Relaxed structures from a DFT study of the aqueous cleavage of the Si-O bond of Si(NH2)2(OH)-OSiH3 (a cluster model of silicon oxynitride) by acid hydrolysis with H3O⁺; 3 further explicit waters

They can include metastable forms and fragments. Learned potentials proposed many of the starting structures.

The reactants' complex (17 H, 2 N, 6 O and 2 Si atoms, charge +1, singlet), relaxed in B3LYP-D4 in a continuum of water:
27
pbc="F F F"
N -0.16 -1.346 0.229
Si 1.393 -0.483 0.666
N 2.728 -1.486 0.545
O 1.5 0.724 -0.401
O 1.144 -0.061 2.203
Si 0.631 0.974 3.383
O -2.32 0.552 0.638
O -0.156 -1.96 -2.506
O -0.761 1.928 -1.128
O -0.788 0.508 -3.496
H -0.306 -2.198 0.784
H -0.998 -0.745 0.382
H 3.132 -1.75 -0.351
H 3.014 -2.105 1.3
H 0.69 1.237 -0.678
H 1.11 0.453 4.683
H -0.85 1.029 3.371
H 1.186 2.324 3.133
H -3.23 0.33 0.386
H -2.38 0.885 1.548
H -1.42 1.563 -0.488
H 0.734 -2.174 -2.825
H -0.166 -1.63 -0.785
H -0.834 2.893 -1.079
H -0.851 1.08 -2.695
H -0.373 -1.084 -2.916
H -1.667 0.543 -3.903

The products' complex (17 H, 2 N, 6 O and 2 Si atoms, charge +1, singlet), relaxed in B3LYP-D4 in a continuum of water:
27
pbc="F F F"
N 1.955 -0.469 -2.29
Si 0.115 -0.662 -1.69
N -1.741 -0.868 -1.099
O 0.402 -2.294 -1.605
O -1.138 0.718 1.675
Si -2.281 1.892 1.922
O -0.504 0.003 -3.077
O 0.493 0.309 -0.407
O 0.803 0.189 3.388
O 2.597 -0.082 1.336
H 2.22 0.509 -2.453
H 2.61 -0.831 -1.589
H -1.833 -1.256 -0.154
H -2.237 0.029 -1.094
H -0.301 -2.893 -1.317
H -1.65 3.201 2.223
H -3.184 1.526 3.042
H -3.053 1.982 0.661
H 0.096 0.313 -3.771
H 0.711 -0.661 3.845
H -2.276 -1.481 -1.724
H 2.15 -0.98 -3.158
H -0.174 0.489 0.305
H -0.463 0.513 2.391
H 1.928 0.095 0.633
H 3.224 0.655 1.281
H 1.53 0.056 2.727

An intermediate (17 H, 2 N, 6 O and 2 Si atoms, charge +1, singlet), relaxed in B3LYP-D4 in a continuum of water:
27
pbc="F F F"
N -0.415 -2.3 -1.522
Si -0.225 -0.893 -0.176
N 0.009 0.487 1.184
O 1.42 -1.149 -0.061
O -1.19 -1.742 0.848
Si -2.678 -2.114 1.428
O -0.881 2.8 -0.843
O -0.868 0.15 -1.264
O 1.699 3.247 -0.093
O 3.215 0.98 -0.302
H 0.123 -2.118 -2.376
H -1.393 -2.387 -1.819
H -0.88 0.92 1.453
H 0.408 0.09 2.041
H 1.825 -1.87 -0.565
H -3.518 -2.682 0.345
H -2.517 -3.113 2.51
H -3.334 -0.896 1.966
H -1.047 3.285 -1.666
H 0.053 3.017 -0.593
H 0.63 1.252 0.9
H -0.135 -3.227 -1.183
H -0.897 1.129 -1.092
H 1.801 3.583 0.811
H 2.279 2.446 -0.142
H 2.626 0.202 -0.175
H 3.891 0.902 0.388

An intermediate (17 H, 2 N, 6 O and 2 Si atoms, charge +1, singlet), relaxed in B3LYP-D4 in a continuum of water:
27
pbc="F F F"
N -1.52 1.988 -1.276
Si -0.103 0.825 -0.621
N 0.296 1.947 0.629
O 0.518 0.808 -2.154
O -1.228 -0.318 -0.248
Si -1.663 -1.895 -0.172
O 2.322 -1.399 -2.177
O 1.326 -0.261 -0.005
O 0.887 -1.375 2.289
O -0.64 0.743 3.054
H -2.046 1.528 -2.025
H -2.203 2.229 -0.549
H 1.257 1.962 0.968
H -0.425 1.228 2.215
H 1.223 0.165 -2.361
H -2.732 -2.151 -1.168
H -0.507 -2.777 -0.465
H -2.181 -2.19 1.185
H 2.005 -2.255 -2.507
H 3.283 -1.403 -2.315
H -0.071 2.896 0.596
H -1.174 2.873 -1.664
H 1.756 -0.861 -0.671
H 1.669 -1.448 2.858
H 0.322 -0.669 2.7
H 1.219 -0.742 0.885
H -1.589 0.553 3

An intermediate (17 H, 2 N, 6 O and 2 Si atoms, charge +1, singlet), relaxed in B3LYP-D4 in a continuum of water:
27
pbc="F F F"
N -1.745 1.748 -2.029
Si -0.548 0.254 -1.469
N -1.912 -0.504 -0.692
O -0.184 0.131 -3.099
O 0.301 1.41 -0.626
Si 1.518 1.689 0.432
O 2.744 -1.421 2.528
O 0.482 -1.116 -0.984
O 0.476 -1.974 1.381
O -1.489 -0.458 2.076
H -2.483 1.46 -2.678
H -2.203 2.201 -1.233
H -1.896 -1.523 -0.666
H -1.763 -0.369 1.118
H 0.37 -0.625 -3.342
H 1.948 3.099 0.278
H 1.056 1.472 1.824
H 2.678 0.799 0.168
H 3.321 -0.93 1.92
H 2.636 -0.833 3.293
H -2.854 -0.196 -0.925
H -1.205 2.478 -2.505
H 1.393 -1.095 -1.311
H 1.351 -1.732 1.837
H -0.276 -1.422 1.8
H 0.518 -1.645 0.382
H -2.23 -0.897 2.521

An intermediate (17 H, 2 N, 6 O and 2 Si atoms, charge +1, singlet), relaxed in B3LYP-D4 in a continuum of water:
27
pbc="F F F"
N -0.941 -0.199 -2.254
Si -0.779 0.159 -0.338
N -0.564 0.408 1.581
O -0.827 -1.748 -0.075
O -0.81 1.85 -0.599
Si 0.341 2.971 -0.899
O 0.947 -0.005 -0.424
O -2.483 0.008 -0.157
O 2.648 -0.809 1.518
O 0.871 -2.86 1.517
H -0.15 0.147 -2.807
H -1.779 0.257 -2.626
H -0.55 -0.468 2.112
H 0.302 0.903 1.817
H -1.705 -2.089 0.163
H 1.092 2.676 -2.149
H -0.336 4.283 -1.062
H 1.314 3.082 0.219
H 1.309 -0.511 -1.164
H 2.591 -0.221 2.287
H -1.337 0.965 1.955
H -1.034 -1.197 -2.465
H -2.939 0.853 -0.273
H 2.064 -0.399 0.829
H 1.292 -3.655 1.157
H -0.136 -2.207 0.522
H 1.598 -2.191 1.616

An intermediate (17 H, 2 N, 6 O and 2 Si atoms, charge +1, singlet), relaxed in B3LYP-D4 in a continuum of water:
27
pbc="F F F"
N -0.745 -0.954 -1.62
Si -0.994 -0.32 0.205
N -1.012 0.357 2.052
O -0.841 -1.961 0.738
O 0.911 -0.343 0.347
Si 1.762 -1.68 0.962
O -0.824 1.307 -0.352
O -2.703 -0.281 0.088
O 0.66 2.163 -2.437
O 2.445 1.485 -0.537
H 0.135 -0.643 -2.041
H -1.496 -0.605 -2.222
H -1.137 -0.362 2.771
H -0.151 0.859 2.288
H -1.34 -2.222 1.523
H 3.164 -1.192 0.947
H 1.381 -1.967 2.357
H 1.664 -2.853 0.075
H -1.675 1.767 -0.387
H 0.477 3.1 -2.604
H -1.78 1.024 2.174
H -0.763 -1.976 -1.683
H -3.142 -1.121 0.274
H 0.015 1.887 -1.733
H 1.927 1.872 -1.29
H 1.491 0.448 0.011
H 2.572 2.211 0.095
